Relaxed structures: Fm-3m CeO2(110) on C2/m Zn2V2O7(021)

2 cells of CeO2(110) on 1 of Zn2V2O7(021), with [1-12] along [100]; the film is strained by +2.6% and −3.1% in the plane and +0.0% along its normal. The learned potential PET-MAD placed the film on the substrate, for up to three pairs of terminations. DFT then relaxed up to 6 Å on each side of the interface, with the rest of the substrate held and the rest of the film rigid, and the same atoms of each slab alone.

The strained slab of Fm-3m CeO2(110) alone (20 Ce and 40 O atoms), relaxed in r2SCAN+rVV10:
60
Lattice="6.4481 0 0 -2.0215 6.4144 0 0 0 30.24" pbc="T T F"
O 1.537 0.374 6.539
O -0.434 1.979 6.54
O 3.751 3.581 6.539
O 1.779 5.186 6.54
Ce 1.659 2.783 6.658
Ce 3.872 5.99 6.658
Ce 4.882 2.781 8.338
Ce 0.647 5.988 8.338
O 4.854 0.393 8.414
O 2.697 1.963 8.415
O 0.619 3.601 8.415
O -1.538 5.17 8.415
O 1.606 0.376 10.333
O -0.505 1.979 10.333
O 3.82 3.583 10.333
O 1.709 5.187 10.333
Ce 1.658 2.781 10.363
Ce 3.871 5.988 10.363
O 4.835 0.381 12.248
O 2.715 1.974 12.248
Ce 4.881 2.781 12.247
O 0.6 3.589 12.248
O -1.52 5.182 12.248
Ce 0.647 5.989 12.247
O 1.611 0.381 14.164
O -0.509 1.974 14.165
Ce 1.657 2.781 14.164
O 3.825 3.589 14.164
O 1.704 5.182 14.165
Ce 3.871 5.989 14.164
O 4.835 0.381 16.081
O 2.715 1.974 16.081
Ce 4.881 2.781 16.081
O 0.6 3.589 16.081
O -1.52 5.182 16.081
Ce 0.647 5.989 16.081
O 1.611 0.381 17.998
O -0.509 1.974 17.998
Ce 1.657 2.781 17.997
O 3.825 3.589 17.998
O 1.704 5.182 17.998
Ce 3.871 5.989 17.997
O 4.832 0.375 19.903
O 2.721 1.977 19.903
Ce 4.883 2.784 19.864
O 0.597 3.583 19.903
O -1.513 5.185 19.903
Ce 0.648 5.991 19.864
O 1.626 0.394 21.818
O -0.529 1.966 21.815
O 3.84 3.601 21.818
O 1.684 5.173 21.815
Ce 1.657 2.781 21.92
Ce 3.87 5.988 21.92
Ce 4.882 2.781 23.567
Ce 0.647 5.988 23.567
O 4.772 0.377 23.677
O 2.787 1.962 23.679
O 0.538 3.584 23.677
O -1.448 5.169 23.679
